Relaxed structures from a DFT study of one Mo atom on free-standing graphene with a divacancy rebuilt as three pentagons and three heptagons

They can include metastable forms and reference structures, such as a clean host or a free molecule. Learned potentials proposed many of the starting structures, and made any amorphous part.

A slab (C70Mo), relaxed in r2SCAN+rVV10:
71
Lattice="14.7285 0 0 -7.3642 12.7552 0 0 0 14" pbc="T T F"
C 0.018 0.034 5.903
C 1.486 0.006 5.901
C 3.746 0.689 5.902
C 6.204 0.697 5.904
C 8.696 0.701 5.904
C 11.243 0.712 5.903
C 2.424 1.201 5.901
C -0.74 1.292 5.901
C 4.957 1.397 5.902
C 7.438 1.403 5.904
C 9.944 1.409 5.903
C 12.468 1.49 5.904
C 2.358 2.648 5.9
C -0.174 2.701 5.9
C 4.899 2.798 5.9
C 7.383 2.821 5.902
C 9.841 2.835 5.903
C 12.246 2.889 5.904
C 1.111 3.367 5.9
C 3.61 3.422 5.899
C 6.13 3.517 5.901
C 8.599 3.542 5.903
C -1.279 3.59 5.901
C 11.026 3.585 5.904
C 1.156 4.839 5.899
C 3.621 4.854 5.897
C 6.117 4.931 5.899
C -1.271 4.993 5.901
C 8.576 4.971 5.902
C 11.008 5.014 5.903
C -0.029 5.643 5.9
C 2.39 5.564 5.897
C 4.858 5.592 5.896
C -2.501 5.723 5.903
C 7.343 5.665 5.901
C 9.777 5.73 5.903
C 2.412 7.004 5.896
C 4.863 7.012 5.893
C -2.507 7.145 5.903
C -0.022 7.069 5.9
C 7.336 7.092 5.9
C 9.759 7.169 5.903
C 3.638 7.719 5.893
C 6.092 7.738 5.893
C -1.251 7.806 5.902
C 1.209 7.765 5.899
C -3.744 7.883 5.903
C 8.522 7.896 5.904
C 3.653 9.146 5.893
C 6.084 9.144 5.889
C -1.235 9.22 5.903
C 1.232 9.194 5.901
C -3.755 9.318 5.903
C 8.485 9.362 5.906
C 4.874 9.843 5.889
C -2.468 9.942 5.904
C 0.014 9.915 5.903
C 2.471 9.901 5.901
C 7.194 10.027 5.911
C -5.008 10.094 5.903
C 5.083 11.245 5.911
C -2.411 11.343 5.905
C 0.071 11.334 5.904
C 2.575 11.33 5.904
C -4.946 11.544 5.905
C -1.164 12.041 5.904
C 1.326 12.038 5.904
C 3.863 12.031 5.906
C -3.624 12.051 5.905
C 6.616 11.463 5.959
Mo 6.406 11.093 8.111

A slab (C70Mo), relaxed in r2SCAN+rVV10:
71
Lattice="14.7285 0 0 -7.3642 12.7552 0 0 0 14" pbc="T T F"
C 14.704 0 6
C 1.46 0 6.33
C 3.726 0.7 6.325
C 6.186 0.706 6.326
C 8.672 0.709 6.31
C 11.214 0.723 6.299
C 2.419 1.223 6.308
C 13.961 1.286 6.327
C 4.939 1.408 6.328
C 7.418 1.411 6.317
C 9.921 1.419 6.308
C 12.422 1.505 6.305
C -0.188 2.729 6.305
C 2.345 2.661 6.301
C 4.879 2.807 6.318
C 7.362 2.834 6.317
C 9.821 2.844 6.317
C 12.221 2.899 6.322
C 1.094 3.383 6.299
C 3.594 3.432 6.308
C 6.115 3.529 6.316
C -1.294 3.599 6.322
C 8.578 3.553 6.316
C 11.002 3.596 6.325
C 1.138 4.851 6.306
C 3.605 4.869 6.308
C 6.1 4.941 6.315
C -1.288 5.003 6.324
C 8.556 4.98 6.316
C 10.986 5.027 6.324
C 2.377 5.578 6.307
C 4.84 5.604 6.314
C -2.52 5.732 6.324
C -0.047 5.651 6.315
C 7.325 5.674 6.316
C 9.76 5.741 6.317
C 2.396 7.015 6.312
C 4.845 7.023 6.321
C -0.039 7.082 6.314
C 7.318 7.105 6.316
C -2.525 7.151 6.317
C 9.741 7.178 6.311
C 3.622 7.729 6.32
C -1.264 7.815 6.316
C 1.191 7.775 6.313
C 6.076 7.752 6.324
C -3.76 7.887 6.311
C 8.502 7.905 6.309
C -1.249 9.227 6.317
C 1.214 9.202 6.313
C 3.638 9.16 6.321
C 6.07 9.156 6.32
C -3.77 9.323 6.311
C 8.458 9.372 6.301
C -2.485 9.949 6.319
C -0.002 9.921 6.315
C 2.456 9.911 6.313
C 4.857 9.856 6.319
C 7.176 10.027 6.305
C -5.019 10.095 6.302
C -2.425 11.348 6.328
C 0.054 11.345 6.316
C 2.557 11.337 6.306
C 5.058 11.25 6.303
C -4.945 11.532 6.309
C 6.596 11.469 6.325
C -1.178 12.05 6.326
C 1.308 12.047 6.309
C 3.85 12.033 6.298
C -3.638 12.055 6.326
Mo 14.7 -0.001 8.001

A slab (C70Mo, net moment 2 μB), relaxed in r2SCAN+rVV10:
71
Lattice="14.7285 0 0 -7.3642 12.7552 0 0 0 14" pbc="T T F"
C 12.203 2.956 6.087
C 10.983 3.598 6.069
C -1.298 3.665 6.088
C -1.244 5.042 6.07
C 11.014 4.999 6.051
C -2.474 5.716 6.05
C 9.804 2.835 6.236
C 0.005 5.682 6.238
C 9.791 5.663 6.196
C -2.437 7.105 6.194
C 12.384 1.605 6.344
C -0.218 2.832 6.348
C 8.56 3.515 6.307
C 8.565 4.929 6.292
C 0.039 7.098 6.306
C 9.828 7.055 6.344
C -3.662 7.771 6.343
C -1.19 7.802 6.289
C 9.899 1.426 6.39
C 1.179 4.895 6.394
C 7.337 5.614 6.438
C 1.27 7.797 6.45
C -1.168 9.207 6.433
C 8.655 0.706 6.496
C 11.199 0.766 6.474
C 7.383 1.385 6.515
C -0.884 1.532 6.533
C 7.34 2.797 6.45
C 1.1 3.44 6.478
C 6.09 3.482 6.519
C 6.104 4.9 6.507
C 2.423 5.612 6.5
C 7.364 7.024 6.549
C 2.472 7.053 6.518
C -3.623 9.156 6.548
C 1.302 9.22 6.517
C -2.404 9.889 6.544
C 0.066 9.919 6.502
C 6.144 0.672 6.615
C 4.853 2.767 6.619
C 3.594 3.452 6.617
C 3.635 4.886 6.565
C 4.878 5.607 6.567
C 4.915 7.036 6.618
C 8.608 7.714 6.55
C 3.708 7.769 6.619
C 2.539 9.936 6.617
C 0.067 11.333 6.562
C 2.577 11.367 6.613
C -1.19 12.016 6.612
C 1.313 12.05 6.56
C 4.874 1.351 6.681
C 2.337 2.727 6.657
C 6.156 7.743 6.668
C 3.755 9.208 6.682
C -2.423 11.294 6.662
C 3.833 12.094 6.654
C 3.643 0.63 6.824
C 8.646 9.092 6.778
C 6.207 9.167 6.84
C -4.836 9.812 6.777
C 4.995 9.914 6.826
C -3.682 11.963 6.835
C 2.349 1.289 6.862
C 5.072 11.363 6.86
C 14.48 0.425 6.987
C 7.466 9.794 6.996
C -4.855 11.185 6.991
C 1.223 0.46 7.166
C 6.354 11.925 7.159
Mo -6.649 11.515 7.95

A slab (C70Mo, net moment 2 μB), relaxed in r2SCAN+rVV10:
71
Lattice="14.7285 0 0 -7.3642 12.7552 0 0 0 14" pbc="T T F"
C 11.007 5.013 6.219
C -2.504 5.736 6.201
C 9.777 5.695 6.243
C 4.855 6.977 6.246
C -2.491 7.138 6.239
C 6.087 7.667 6.238
C 11.01 3.596 6.293
C -1.305 3.682 6.346
C 6.114 4.894 6.336
C 8.578 4.93 6.294
C -1.274 5.053 6.251
C 4.863 5.574 6.313
C 7.345 5.61 6.282
C -0.027 5.687 6.314
C 2.414 7.016 6.323
C 7.338 7.024 6.263
C -0.013 7.102 6.301
C 9.77 7.115 6.269
C 3.644 7.704 6.279
C -3.723 7.826 6.284
C -1.243 7.821 6.293
C 1.218 7.785 6.335
C 8.528 7.803 6.311
C 6.064 9.039 6.297
C 3.658 9.127 6.317
C 4.881 9.784 6.32
C 9.844 2.819 6.4
C 12.228 2.952 6.37
C 6.131 3.49 6.449
C 8.6 3.509 6.378
C 1.155 4.893 6.432
C 3.631 4.881 6.404
C 2.398 5.593 6.384
C -3.71 9.228 6.409
C -1.226 9.228 6.389
C 1.244 9.209 6.389
C 8.5 9.242 6.418
C 0.025 9.921 6.441
C 2.491 9.904 6.409
C 7.19 9.862 6.439
C 8.708 0.69 6.541
C 7.442 1.383 6.538
C 9.962 1.398 6.515
C 7.383 2.798 6.462
C -4.95 9.927 6.53
C -2.464 9.926 6.463
C 5.123 11.175 6.475
C 0.077 11.334 6.527
C 2.607 11.326 6.506
C 1.346 12.029 6.541
C 6.2 0.683 6.604
C 11.275 0.72 6.592
C 12.453 1.579 6.619
C 4.897 2.79 6.566
C -0.211 2.863 6.599
C 1.105 3.458 6.617
C 3.635 3.475 6.551
C 6.617 11.218 6.634
C -2.433 11.335 6.602
C -1.17 12.031 6.591
C 3.927 12.018 6.555
C 4.95 1.382 6.666
C 2.396 2.774 6.732
C 3.731 0.693 6.847
C -0.82 1.538 6.836
C -4.904 11.305 6.804
C -3.667 12.024 6.77
C 2.509 1.399 7.008
C 0.054 0.656 7.396
C 1.405 0.661 7.485
Mo -6.621 11.621 7.799
